Relaxed structures from a DFT study of one He atom in amorphous sp²-bonded BN

They can include metastable forms, forms that only their symmetry keeps from distorting, and reference structures, such as a clean host or a free molecule. Many lattices were held, and may come from another functional. Learned potentials proposed many of the starting structures, and made any amorphous part.

A cell of the film with one added He (66 B, 1 He and 66 N atoms), relaxed in r2SCAN+rVV10:
133
Lattice="10.9552 0.1116 -0.0539 0.1115 10.958 -0.0725 -0.0525 -0.0723 10.4392" pbc="T T T"
B 2.252 9.925 -0.015
N 8.065 5.551 0.137
B 9.688 10.378 0.064
B 3.876 1.93 0.178
B 4.737 6.728 0.247
B 8.641 6.968 0.217
N 9.963 0.857 0.316
B 5.729 0.129 0.387
N 3.27 6.933 0.4
N 10.088 7.147 0.541
B 0.403 0.655 0.625
N 6.668 3.477 0.575
B 6.759 5.003 0.561
N 5.594 5.827 1.069
B 10.829 8.242 1.131
N 10.122 9.555 1.242
N 7.722 1.284 1.327
B 9.178 1.278 1.429
N 2.651 10.065 1.364
N 3.248 1.663 1.47
B 2.408 6.943 1.535
B 7.376 2.727 1.585
N 1.266 7.992 1.599
B 2.359 0.572 1.705
He 10.361 4.465 1.844
N 5.919 10.862 1.792
N 0.954 0.938 1.909
B 7.232 0.116 2.05
B 1.837 9.245 2.211
B 5.268 5.697 2.515
B 3.132 2.515 2.638
B 9.6 9.754 2.587
N 2.82 6.193 2.666
N 8.167 10.127 2.723
N 9.682 1.513 2.758
N 7.937 3.208 2.843
N 2.227 3.678 2.812
B 3.14 4.79 2.787
B 0.152 1.46 2.945
B 5.313 10.233 2.935
N 4.542 4.523 2.991
B 7.43 9.04 3.331
N 5.825 6.684 3.446
N 6.019 9.12 3.496
B 8.631 2.147 3.596
N 1.761 9.578 3.645
B 7.249 6.636 3.745
N 8.098 7.828 3.748
B 5.194 7.966 3.692
N 4.101 10.688 3.686
N 4.037 2.284 3.762
B 4.925 3.431 3.837
B 1.206 3.525 3.826
B 7.33 4.084 3.838
N 10.269 9.092 3.756
B 2.827 7.039 3.857
B 3.234 9.542 3.931
B 9.54 7.879 4.019
N 3.775 8.173 3.957
N 0.669 2.184 4.082
N 7.87 5.39 4.123
B 4.444 1.034 4.283
B 0.647 9.15 4.445
N 6.209 3.371 4.481
B 0.558 6.028 4.518
N 10.157 6.628 4.459
N 0.677 4.58 4.673
N 1.776 6.836 4.734
N 8.098 1.79 4.942
B 6.626 2.07 4.948
B 8.96 5.867 4.982
N 5.592 1.067 5.251
B 0.103 1.904 5.345
N 10.272 0.856 5.727
N 0.886 8.772 5.892
B 8.846 1.036 5.974
B 0.389 4.212 6.027
B 1.711 7.579 5.983
N 0.349 2.848 6.375
N 8.809 6.042 6.374
B 5.22 1.079 6.65
B 10.855 0.351 6.945
B 10.139 6.372 6.937
B 10.848 8.898 6.938
N 0.05 5.086 7.135
N 2.131 6.891 7.217
N 8.318 0.632 7.332
N 4.35 2.102 7.254
B 3.223 5.857 7.437
N 4.525 6.471 7.403
N 10.363 10.11 7.443
B 4.478 3.577 7.467
N 5.789 4.248 7.532
B 7.999 5.681 7.5
N 10.617 7.561 7.507
N 5.893 0.22 7.645
B 5.718 5.701 7.596
B 0.703 2.409 7.671
N 0.804 1 7.803
N 3.24 4.378 7.795
N 4.641 9.091 7.905
B 7.055 1.068 7.969
N 6.914 6.494 8
B 7.014 3.634 8.132
B 0.986 6.964 8.084
B 9.122 10.565 8.059
B 4.732 7.692 8.248
N 8.195 4.413 8.263
N 3.042 0.131 8.436
B 3.656 1.484 8.366
B 0.127 4.516 8.429
B 5.671 10.082 8.373
B 3.438 9.668 8.474
N 6.895 2.297 8.715
N 0.995 3.398 8.716
B 2.44 3.507 8.727
B 1.628 0.386 8.798
B 6.659 7.138 9.277
N 3.187 2.432 9.42
N 10.244 5.175 9.445
N 2.579 8.887 9.391
N 8.791 9.974 9.389
B 8.845 4.863 9.519
N 1.143 6.713 9.491
N 5.256 7.307 9.564
B 7.569 9.269 9.819
N 6.291 10.03 9.765
B 2.341 7.509 9.87
B 6.201 2.345 9.988
N 1.213 -0.044 10.071
B 10.849 6.323 10.063
N 7.664 7.839 10.114
N 5.163 1.352 10.329

A cell of the film with one added He (66 B, 1 He and 66 N atoms), relaxed in r2SCAN+rVV10:
133
Lattice="10.9552 0.1116 -0.0539 0.1115 10.958 -0.0725 -0.0525 -0.0723 10.4392" pbc="T T T"
B 2.254 9.918 -0.014
N 8.065 5.55 0.138
B 9.689 10.374 0.063
B 3.877 1.929 0.176
B 4.736 6.727 0.244
B 8.641 6.965 0.218
N 9.966 0.852 0.316
B 5.731 0.126 0.38
N 3.27 6.929 0.398
N 10.088 7.143 0.545
B 0.404 0.646 0.63
N 6.671 3.475 0.575
B 6.76 5.001 0.56
N 5.593 5.824 1.064
B 10.83 8.239 1.131
N 10.124 9.552 1.241
N 7.725 1.284 1.325
B 9.181 1.273 1.428
N 2.657 10.059 1.364
N 3.246 1.66 1.466
B 2.407 6.94 1.532
B 7.384 2.727 1.582
N 1.267 7.99 1.596
B 2.362 0.566 1.705
N 5.924 10.858 1.784
N 0.956 0.929 1.913
B 7.235 0.114 2.045
B 1.84 9.241 2.21
B 5.27 5.693 2.51
B 3.128 2.512 2.632
B 9.603 9.753 2.585
N 2.814 6.19 2.664
N 8.17 10.125 2.72
N 9.683 1.503 2.757
N 7.953 3.211 2.838
N 2.222 3.675 2.807
B 3.136 4.788 2.783
B 0.152 1.456 2.946
B 5.317 10.227 2.923
N 4.539 4.522 2.986
B 7.433 9.036 3.324
N 5.83 6.678 3.44
N 6.022 9.113 3.485
B 8.637 2.145 3.594
N 1.766 9.573 3.643
B 7.253 6.633 3.741
N 8.102 7.825 3.744
B 5.199 7.96 3.685
N 4.108 10.682 3.672
N 4.037 2.281 3.754
B 4.925 3.428 3.827
B 1.2 3.526 3.821
B 7.337 4.082 3.832
N 10.272 9.091 3.755
B 2.828 7.036 3.855
B 3.241 9.536 3.921
B 9.543 7.878 4.018
N 3.78 8.167 3.951
N 0.66 2.188 4.08
N 7.874 5.388 4.124
B 4.45 1.03 4.269
B 0.651 9.148 4.444
N 6.212 3.366 4.466
B 0.56 6.028 4.519
N 10.16 6.628 4.461
N 0.679 4.581 4.674
N 1.779 6.836 4.735
N 8.1 1.788 4.938
B 6.628 2.068 4.94
B 8.962 5.866 4.983
N 5.591 1.067 5.245
B 0.101 1.908 5.347
He 2.409 0.487 5.734
N 10.274 0.859 5.732
N 0.888 8.773 5.891
B 8.846 1.035 5.972
B 0.396 4.212 6.029
B 1.714 7.579 5.984
N 0.363 2.847 6.377
N 8.81 6.041 6.374
B 5.22 1.08 6.645
B 10.14 6.37 6.937
B 10.849 8.898 6.937
B 10.848 0.356 6.955
N 0.051 5.085 7.136
N 2.131 6.891 7.218
N 8.317 0.63 7.331
N 4.351 2.101 7.253
B 3.225 5.857 7.437
N 4.526 6.471 7.403
N 10.361 10.108 7.443
B 4.48 3.576 7.465
N 5.79 4.247 7.529
B 8 5.68 7.5
N 10.618 7.56 7.505
N 5.892 0.22 7.64
B 5.718 5.701 7.595
B 0.703 2.41 7.678
N 0.788 1.004 7.823
N 3.242 4.379 7.793
N 4.638 9.092 7.902
B 7.054 1.067 7.966
N 6.915 6.492 8.001
B 7.015 3.633 8.131
B 0.986 6.962 8.084
B 9.119 10.562 8.058
B 4.731 7.694 8.246
N 8.196 4.412 8.264
N 3.037 0.133 8.44
B 3.656 1.485 8.366
B 0.129 4.516 8.432
B 5.67 10.081 8.367
B 3.435 9.669 8.474
N 6.896 2.296 8.713
N 0.999 3.402 8.72
B 2.443 3.509 8.728
B 1.623 0.386 8.806
B 6.659 7.138 9.276
N 3.191 2.435 9.419
N 10.245 5.171 9.449
N 2.58 8.883 9.389
N 8.791 9.972 9.388
B 8.846 4.86 9.521
N 1.141 6.71 9.491
N 5.256 7.31 9.563
B 7.57 9.266 9.818
N 6.292 10.028 9.758
B 2.342 7.505 9.868
B 6.203 2.343 9.987
N 1.212 -0.054 10.076
B 10.849 6.318 10.067
N 7.665 7.838 10.115
N 5.164 1.35 10.325

A cell of the film with one added He (66 B, 1 He and 66 N atoms), relaxed in r2SCAN+rVV10:
133
Lattice="10.9552 0.1116 -0.0539 0.1115 10.958 -0.0725 -0.0525 -0.0723 10.4392" pbc="T T T"
B 2.252 9.93 -0.018
N 8.064 5.55 0.139
B 9.688 10.375 0.062
B 3.873 1.934 0.175
B 4.736 6.729 0.248
B 8.64 6.966 0.22
N 9.962 0.855 0.309
B 5.726 0.129 0.388
N 3.271 6.938 0.402
He 1.647 4.478 0.527
N 10.088 7.145 0.545
B 0.402 0.658 0.618
N 6.67 3.475 0.577
B 6.758 5.001 0.563
N 5.592 5.825 1.069
B 10.83 8.24 1.133
N 10.123 9.554 1.241
N 7.722 1.283 1.326
B 9.178 1.274 1.425
N 2.648 10.07 1.362
N 3.243 1.673 1.469
B 2.412 6.943 1.537
B 7.383 2.727 1.585
N 1.268 7.992 1.6
B 2.356 0.578 1.7
N 5.916 10.865 1.794
N 0.952 0.942 1.901
B 7.229 0.116 2.049
B 1.837 9.248 2.21
B 5.266 5.696 2.516
B 3.139 2.51 2.649
B 9.598 9.754 2.585
N 2.823 6.187 2.666
N 8.165 10.126 2.719
N 9.682 1.502 2.754
N 7.952 3.209 2.841
B 3.145 4.786 2.809
B 0.151 1.455 2.942
N 2.238 3.669 2.854
B 5.31 10.232 2.935
N 4.548 4.52 2.998
B 7.427 9.039 3.327
N 5.823 6.685 3.444
N 6.016 9.118 3.493
B 8.636 2.14 3.594
N 1.759 9.578 3.645
B 7.246 6.636 3.742
N 8.095 7.828 3.746
B 5.191 7.965 3.691
N 4.1 10.685 3.689
N 4.054 2.276 3.761
B 4.937 3.425 3.837
B 1.201 3.515 3.839
B 7.339 4.081 3.836
N 10.267 9.092 3.754
B 2.824 7.035 3.856
B 3.231 9.539 3.932
B 9.536 7.88 4.018
N 3.771 8.17 3.957
N 0.665 2.171 4.085
N 7.868 5.391 4.12
B 4.453 1.027 4.285
B 0.644 9.149 4.443
N 6.221 3.364 4.479
B 0.55 6.022 4.517
N 10.153 6.63 4.459
N 0.656 4.573 4.673
N 1.772 6.827 4.732
N 8.103 1.782 4.939
B 6.634 2.063 4.947
B 8.955 5.869 4.981
N 5.601 1.06 5.253
B 0.086 1.89 5.34
N 10.269 0.834 5.72
N 0.882 8.766 5.889
B 8.846 1.023 5.971
B 0.359 4.204 6.024
B 1.706 7.571 5.98
N 0.307 2.841 6.369
N 8.802 6.044 6.372
B 5.225 1.074 6.65
B 10.856 0.338 6.937
B 10.133 6.369 6.937
B 10.845 8.892 6.937
N 0.038 5.082 7.133
N 2.126 6.886 7.215
N 8.319 0.628 7.332
N 4.355 2.098 7.252
B 3.22 5.852 7.434
N 4.521 6.467 7.407
N 10.363 10.103 7.447
B 4.48 3.573 7.463
N 5.789 4.245 7.531
B 7.995 5.68 7.5
N 10.613 7.556 7.507
N 5.896 0.216 7.649
B 5.715 5.698 7.598
B 0.688 2.4 7.657
N 0.809 0.992 7.786
N 3.237 4.371 7.784
N 4.642 9.087 7.906
B 7.057 1.065 7.971
N 6.911 6.491 8.003
B 7.014 3.632 8.133
B 0.984 6.964 8.084
B 9.121 10.56 8.059
B 4.731 7.689 8.25
N 8.195 4.413 8.264
N 3.044 0.129 8.43
B 3.659 1.481 8.363
B 0.121 4.509 8.425
B 5.671 10.078 8.376
B 3.439 9.666 8.472
N 6.897 2.295 8.716
N 0.989 3.387 8.696
B 2.434 3.497 8.709
B 1.631 0.386 8.788
B 6.658 7.136 9.279
N 3.184 2.43 9.414
N 10.247 5.17 9.448
N 2.578 8.889 9.39
N 8.788 9.971 9.389
B 8.846 4.861 9.521
N 1.14 6.718 9.491
N 5.256 7.306 9.566
B 7.567 9.267 9.822
N 6.288 10.027 9.769
B 2.34 7.513 9.873
B 6.201 2.343 9.99
N 1.216 -0.037 10.065
B 10.846 6.324 10.061
N 7.663 7.837 10.116
N 5.16 1.353 10.328

A cell of the film with one added He (66 B, 1 He and 66 N atoms), relaxed in r2SCAN+rVV10:
133
Lattice="10.9552 0.1116 -0.0539 0.1115 10.958 -0.0725 -0.0525 -0.0723 10.4392" pbc="T T T"
B 2.276 9.93 -0.014
N 8.095 5.564 0.138
B 9.71 10.384 0.066
B 3.898 1.936 0.184
B 4.765 6.75 0.243
B 8.667 6.979 0.221
N 9.985 0.863 0.317
B 5.752 0.145 0.391
N 3.297 6.946 0.402
N 10.114 7.154 0.548
B 0.424 0.657 0.627
N 6.701 3.491 0.579
B 6.789 5.018 0.557
N 5.627 5.846 1.054
B 10.853 8.249 1.137
N 10.144 9.562 1.245
N 7.746 1.296 1.331
B 9.202 1.28 1.433
N 2.674 10.068 1.366
N 3.267 1.662 1.471
B 2.435 6.951 1.537
B 7.414 2.742 1.585
N 1.29 7.999 1.605
B 2.38 0.573 1.706
N 5.937 10.88 1.798
N 0.975 0.938 1.911
B 7.25 0.129 2.054
B 1.859 9.252 2.215
B 5.293 5.696 2.492
B 3.147 2.517 2.633
B 9.618 9.763 2.588
N 2.841 6.195 2.666
N 8.182 10.133 2.72
N 9.705 1.506 2.763
N 7.988 3.226 2.838
N 2.244 3.683 2.806
B 3.165 4.789 2.759
B 0.174 1.46 2.947
N 4.57 4.508 2.932
B 5.329 10.241 2.935
B 7.443 9.043 3.32
N 5.836 6.679 3.44
N 6.03 9.117 3.479
B 8.661 2.156 3.597
N 1.779 9.587 3.648
B 7.262 6.64 3.743
N 8.111 7.833 3.743
B 5.207 7.964 3.682
N 4.122 10.693 3.695
N 4.056 2.29 3.754
B 4.954 3.427 3.792
B 1.218 3.535 3.816
B 7.361 4.093 3.827
N 10.284 9.102 3.76
B 2.84 7.043 3.856
B 3.252 9.547 3.935
B 9.553 7.889 4.019
N 3.789 8.175 3.954
N 0.689 2.192 4.08
N 7.887 5.4 4.129
B 4.461 1.044 4.286
N 6.231 3.377 4.449
B 0.664 9.159 4.448
B 0.57 6.038 4.514
N 10.171 6.64 4.46
N 0.684 4.588 4.663
N 1.787 6.845 4.734
N 8.117 1.802 4.941
B 6.644 2.083 4.941
B 8.976 5.879 4.985
N 5.605 1.09 5.259
B 0.127 1.912 5.345
He 3.441 4.661 5.31
N 10.291 0.869 5.729
N 0.905 8.781 5.895
B 8.865 1.049 5.975
B 0.404 4.22 6.021
B 1.729 7.586 5.985
N 0.383 2.857 6.372
N 8.827 6.059 6.376
B 5.237 1.105 6.659
B 10.873 0.362 6.947
B 10.159 6.382 6.937
B 10.867 8.908 6.941
N 0.065 5.093 7.13
N 2.15 6.901 7.223
N 8.339 0.646 7.335
N 4.367 2.126 7.272
N 4.546 6.489 7.417
N 10.381 10.12 7.443
B 4.499 3.597 7.508
N 5.81 4.266 7.545
B 8.02 5.697 7.504
B 3.244 5.875 7.475
N 10.637 7.57 7.511
B 5.739 5.72 7.609
N 5.912 0.243 7.651
B 0.728 2.419 7.671
N 0.82 1.01 7.808
N 3.268 4.404 7.861
N 4.666 9.111 7.903
B 7.078 1.086 7.972
N 6.938 6.51 8.008
B 7.038 3.651 8.138
B 1.006 6.979 8.09
B 9.141 10.577 8.06
N 8.221 4.429 8.264
B 4.758 7.715 8.252
N 3.058 0.142 8.433
B 3.667 1.497 8.374
B 0.148 4.526 8.426
B 5.693 10.102 8.376
B 3.46 9.681 8.472
N 6.921 2.314 8.72
N 1.013 3.408 8.716
B 1.646 0.394 8.801
B 2.457 3.521 8.757
B 6.684 7.159 9.282
N 3.194 2.431 9.436
N 10.272 5.186 9.447
N 2.606 8.896 9.39
N 8.813 9.984 9.389
B 8.873 4.876 9.52
N 1.167 6.726 9.496
N 5.283 7.339 9.567
B 7.592 9.283 9.825
N 6.314 10.046 9.768
B 2.368 7.52 9.872
B 6.227 2.359 9.994
N 1.233 -0.042 10.073
B 10.875 6.33 10.069
N 7.69 7.854 10.123
N 5.189 1.369 10.335

A cell of the film with one added He (66 B, 1 He and 66 N atoms), relaxed in r2SCAN+rVV10:
133
Lattice="10.9552 0.1116 -0.0539 0.1115 10.958 -0.0725 -0.0525 -0.0723 10.4392" pbc="T T T"
B 2.246 9.902 -0.022
N 8.056 5.532 0.134
B 9.68 10.356 0.056
B 3.866 1.911 0.173
B 4.727 6.707 0.24
B 8.632 6.947 0.214
N 9.957 0.834 0.308
B 5.719 0.112 0.385
N 3.26 6.91 0.393
N 10.08 7.123 0.539
B 0.396 0.63 0.619
N 6.662 3.457 0.574
B 6.75 4.983 0.557
N 5.583 5.805 1.061
B 10.821 8.219 1.125
N 10.114 9.532 1.233
N 7.716 1.266 1.32
B 9.172 1.254 1.422
N 2.645 10.041 1.358
N 3.238 1.642 1.465
B 2.399 6.922 1.528
B 7.376 2.709 1.579
N 1.258 7.971 1.593
B 2.352 0.548 1.699
N 5.908 10.852 1.792
N 0.947 0.911 1.903
B 7.222 0.099 2.044
B 1.829 9.223 2.205
B 5.253 5.672 2.506
B 3.116 2.493 2.632
B 9.59 9.732 2.576
N 2.812 6.172 2.66
N 8.156 10.104 2.708
N 9.675 1.481 2.752
N 7.945 3.191 2.836
N 2.21 3.657 2.803
B 3.126 4.768 2.779
B 0.144 1.433 2.939
B 5.302 10.212 2.929
N 4.527 4.497 2.98
B 7.418 9.012 3.305
N 5.81 6.657 3.438
N 6.006 9.092 3.476
B 8.628 2.124 3.589
N 1.75 9.555 3.639
B 7.236 6.61 3.729
N 8.088 7.8 3.718
B 5.182 7.941 3.683
N 10.256 9.069 3.746
N 4.091 10.664 3.683
N 4.019 2.262 3.76
B 4.912 3.406 3.825
B 1.188 3.503 3.816
B 7.324 4.06 3.828
B 2.815 7.016 3.852
B 3.223 9.518 3.927
B 9.527 7.854 4.002
N 3.764 8.149 3.955
N 0.658 2.161 4.075
N 7.856 5.367 4.12
B 4.43 1.012 4.279
N 10.143 6.606 4.45
B 0.634 9.127 4.437
N 6.2 3.342 4.461
B 0.543 6.005 4.51
N 0.659 4.557 4.665
N 1.762 6.812 4.727
N 8.089 1.767 4.934
B 6.617 2.045 4.936
B 8.946 5.846 4.976
N 5.581 1.045 5.246
B 0.093 1.88 5.338
N 10.263 0.833 5.721
N 0.871 8.749 5.884
B 8.837 1.016 5.969
B 0.374 4.189 6.021
B 1.697 7.555 5.976
He 7.561 8.866 6.339
N 0.338 2.825 6.368
N 8.795 6.024 6.367
B 5.212 1.06 6.646
B 10.846 0.328 6.938
B 10.126 6.35 6.932
B 10.835 8.877 6.932
N 0.034 5.062 7.129
N 4.34 2.083 7.248
N 2.117 6.869 7.21
N 8.312 0.62 7.33
B 3.212 5.837 7.433
N 4.514 6.452 7.402
N 10.351 10.089 7.438
B 4.468 3.557 7.46
N 5.779 4.229 7.524
B 7.987 5.662 7.496
N 10.604 7.539 7.502
N 5.886 0.205 7.645
B 5.706 5.682 7.594
B 0.694 2.386 7.663
N 0.796 0.977 7.796
N 3.23 4.358 7.789
N 4.636 9.073 7.9
B 7.047 1.053 7.966
N 6.903 6.472 8
B 7.004 3.617 8.128
B 0.974 6.943 8.078
B 9.113 10.55 8.055
B 4.725 7.675 8.245
N 8.186 4.395 8.259
N 3.034 0.11 8.429
B 3.647 1.464 8.361
B 0.116 4.492 8.424
B 5.662 10.066 8.371
B 3.431 9.647 8.467
N 6.885 2.281 8.712
N 0.985 3.376 8.708
B 2.43 3.486 8.721
B 1.621 0.364 8.791
B 6.65 7.119 9.275
N 3.177 2.412 9.414
N 10.237 5.149 9.444
N 2.572 8.864 9.383
N 8.779 9.955 9.382
B 8.836 4.841 9.516
N 1.133 6.691 9.485
N 5.247 7.291 9.561
B 7.559 9.25 9.816
N 6.28 10.011 9.764
B 2.333 7.486 9.862
B 6.192 2.327 9.986
N 1.318 10.89 9.992
B 10.841 6.297 10.061
N 7.656 7.82 10.111
N 5.153 1.335 10.324

A cell of the film with one added He (66 B, 1 He and 66 N atoms), relaxed in r2SCAN+rVV10:
133
Lattice="10.8452 0.2062 -0.0122 0.2051 10.6247 0.0853 -0.0116 0.0853 10.9186" pbc="T T T"
N 4.721 0.265 0.097
N 6.756 1.633 0.133
B 10.391 2.669 0.249
N 2.479 3.756 0.263
B 3.373 4.91 0.362
N 10.786 1.314 0.626
B 1.022 7.731 0.603
B 1.369 1.161 0.916
N 10.555 7.464 0.885
B 10.122 10.77 0.94
N 8.852 4.987 1.036
B 5.648 5.648 0.984
B 3.188 8.922 1.128
N 0.085 3.505 1.161
N 4.44 4.928 1.326
B 1.476 3.708 1.365
B 6.939 1.244 1.52
N 1.979 8.221 1.601
B 4.992 10.544 1.552
B 10.003 4.584 1.821
B 8.096 6.017 1.78
N 6.659 5.947 1.992
N 4.076 9.556 2.072
N 1.978 1.224 2.226
B 10.024 7.624 2.201
N 5.791 0.652 2.254
N 8.105 1.715 2.302
N 9.727 10.364 2.324
B 2.857 2.406 2.491
B 4.528 4.104 2.526
N 2.122 3.713 2.631
N 4.232 2.627 2.652
N 8.853 6.932 2.661
B 8.893 0.743 3.045
B 5.422 1.843 2.958
B 1.517 7.902 2.983
N 10.227 4.972 3.223
N 10.913 8.31 3.158
B 10.725 9.72 3.179
B 7.756 2.644 3.349
B 1.745 0.409 3.401
B 6.242 5.744 3.395
B 3.924 9.683 3.541
N 5.313 4.658 3.574
B 9.516 6.135 3.709
N 6.392 2.548 3.773
B 1.708 3.952 3.995
N 0.714 10.425 4.031
N 3.002 0.124 4.084
B 10.166 3.732 4.062
N 2.26 7.343 4.053
N 8.819 3.223 4.227
B 3.68 7.455 4.437
N 4.44 8.695 4.427
B 5.758 3.635 4.501
N 9.093 0.832 4.551
N 0.641 3.103 4.614
N 6.742 6.378 4.646
N 2.443 4.972 4.654
B 10.474 0.647 4.93
B 1.691 6.221 4.862
N 9.319 6.342 5.132
B 8.635 2.11 5.22
N 4.311 6.42 5.169
B 3.256 0.544 5.436
B 7.933 6.005 5.401
B 1.16 2.063 5.471
B 5.647 6.906 5.457
B 3.464 5.349 5.602
N 2.593 1.805 5.813
B 4.844 9.075 5.796
N 5.739 3.626 5.942
N 0.18 1.177 6.116
N 0.876 6.132 6.079
B 10.29 6.222 6.21
B 7.19 3.789 6.306
N 7.993 2.519 6.425
N 5.665 8.05 6.433
N 4.377 10.368 6.351
N 7.695 5.1 6.544
B 5.226 2.477 6.706
N 5.96 1.256 7.043
N 3.146 5.231 7.026
He 9.433 9.205 7.023
B 1.774 5.703 7.222
B 2.774 2.068 7.266
B 4.971 0.202 7.433
B 7.3 1.686 7.426
B 0.354 1.266 7.537
N 4.047 2.61 7.618
N 9.754 5.973 7.551
B 8.366 5.584 7.718
B 4.27 5.526 7.916
B 5.56 7.744 7.866
N 1.67 1.663 8.113
N 4.535 6.901 8.43
N 5.226 4.587 8.54
N 10.164 1.238 8.573
N 1.231 5.858 8.551
B 10.64 5.962 8.672
N 6.65 8.209 8.75
N 7.773 1.799 8.772
B 4.604 3.299 8.798
N 5.145 10.153 8.805
N 7.54 5.882 8.899
B 9.157 2.211 9.099
B 6.474 9.546 9.167
B 6.231 5.452 9.319
B 7.643 7.341 9.306
B 1.724 0.971 9.402
N 1.317 10.233 9.521
B 10.737 10.797 9.563
B 1.938 6.521 9.651
B 7.312 1.034 9.918
B 4.452 6.571 9.884
B 2.021 9.068 9.945
N 7.52 10.176 9.9
N 10.053 5.814 9.994
N 4.443 2.647 10.102
N 9.508 3.232 10.115
N 1.329 7.781 10.081
N 8.703 7.945 10.103
B 4.375 10.112 10.106
B 8.674 9.403 10.249
N 3.177 6.081 10.341
N 5.7 6.18 10.513
N 2.185 1.496 10.647
B 3.033 2.672 10.615
B 9.352 4.718 10.563
B 9.781 7.116 10.628
N 3.361 9.188 10.571
N 9.836 10.21 10.626
B 5.282 1.629 10.676

A cell of the film with one added He (66 B, 1 He and 66 N atoms), relaxed in r2SCAN+rVV10:
133
Lattice="10.8452 0.2062 -0.0122 0.2051 10.6247 0.0853 -0.0116 0.0853 10.9186" pbc="T T T"
N 4.724 0.267 0.102
N 6.759 1.635 0.14
B 10.395 2.67 0.253
N 2.482 3.759 0.265
B 3.377 4.913 0.365
N 10.789 1.315 0.633
B 1.027 7.73 0.607
B 1.372 1.162 0.921
N 10.559 7.465 0.888
B 10.124 10.771 0.947
N 8.857 4.987 1.038
B 5.652 5.651 0.987
B 3.193 8.92 1.132
N 0.089 3.506 1.163
N 4.444 4.93 1.328
B 1.48 3.711 1.368
B 6.943 1.244 1.526
N 1.985 8.218 1.605
B 4.995 10.545 1.557
B 10.007 4.584 1.824
B 8.101 6.018 1.783
N 6.664 5.95 1.994
N 4.081 9.556 2.076
N 1.983 1.225 2.231
B 10.029 7.625 2.205
N 5.794 0.653 2.259
N 8.109 1.713 2.308
N 9.731 10.364 2.331
B 2.861 2.407 2.494
B 4.533 4.106 2.529
N 2.127 3.714 2.633
N 4.236 2.629 2.656
N 8.858 6.932 2.665
B 5.426 1.845 2.963
B 1.522 7.899 2.988
B 8.895 0.742 3.053
N 10.231 4.971 3.226
N 10.918 8.31 3.162
B 10.731 9.721 3.184
B 1.749 0.41 3.407
B 7.761 2.644 3.355
B 6.246 5.746 3.397
B 3.927 9.682 3.546
N 5.318 4.66 3.576
B 9.52 6.134 3.712
N 6.396 2.55 3.777
B 1.714 3.949 3.999
N 0.718 10.427 4.036
N 3.007 0.125 4.088
B 10.171 3.731 4.066
N 2.263 7.338 4.058
N 8.825 3.221 4.232
B 3.683 7.454 4.443
N 4.441 8.694 4.432
B 5.762 3.637 4.504
N 9.096 0.831 4.558
N 0.647 3.102 4.616
N 6.746 6.38 4.648
N 2.453 4.967 4.657
B 10.478 0.647 4.935
B 1.697 6.213 4.865
N 9.323 6.341 5.135
B 8.64 2.111 5.227
N 4.315 6.42 5.176
B 3.265 0.546 5.439
B 7.937 6.007 5.404
B 1.165 2.062 5.475
B 5.651 6.907 5.461
B 3.47 5.347 5.607
N 2.598 1.804 5.818
B 4.852 9.078 5.798
N 5.742 3.628 5.945
N 0.184 1.179 6.12
N 0.878 6.118 6.079
B 10.293 6.219 6.213
B 7.193 3.792 6.31
N 7.997 2.522 6.431
N 5.671 8.052 6.435
N 4.39 10.372 6.351
N 7.698 5.103 6.547
B 5.229 2.48 6.711
He 1.815 8.825 6.801
N 5.965 1.261 7.049
N 3.151 5.229 7.031
B 1.777 5.697 7.225
B 2.778 2.067 7.271
B 4.977 0.204 7.437
B 7.303 1.689 7.432
B 0.358 1.264 7.542
N 4.05 2.611 7.623
N 9.757 5.974 7.554
B 8.369 5.586 7.722
B 4.274 5.527 7.92
B 5.566 7.746 7.868
N 1.675 1.658 8.117
N 4.541 6.903 8.431
N 5.231 4.588 8.545
N 10.167 1.235 8.576
N 1.235 5.86 8.553
B 10.644 5.965 8.674
N 7.777 1.8 8.778
B 4.608 3.301 8.803
N 6.655 8.212 8.752
N 5.147 10.155 8.809
N 7.544 5.885 8.902
B 9.162 2.21 9.103
B 6.477 9.548 9.171
B 6.235 5.454 9.323
B 7.647 7.344 9.31
B 1.728 0.971 9.409
N 1.319 10.235 9.534
B 10.739 10.797 9.57
B 1.942 6.523 9.653
B 7.315 1.036 9.924
B 4.456 6.574 9.886
N 7.521 10.178 9.906
N 10.057 5.816 9.996
B 2.024 9.07 9.953
N 4.447 2.649 10.107
N 9.515 3.232 10.117
N 1.334 7.782 10.084
N 8.706 7.946 10.108
B 4.379 10.114 10.111
N 3.182 6.082 10.342
B 8.676 9.405 10.255
N 5.704 6.184 10.516
B 3.037 2.675 10.619
B 9.357 4.719 10.565
B 9.784 7.118 10.632
N 3.366 9.188 10.576
N 9.837 10.212 10.633
N 2.188 1.499 10.653
B 5.285 1.63 10.682
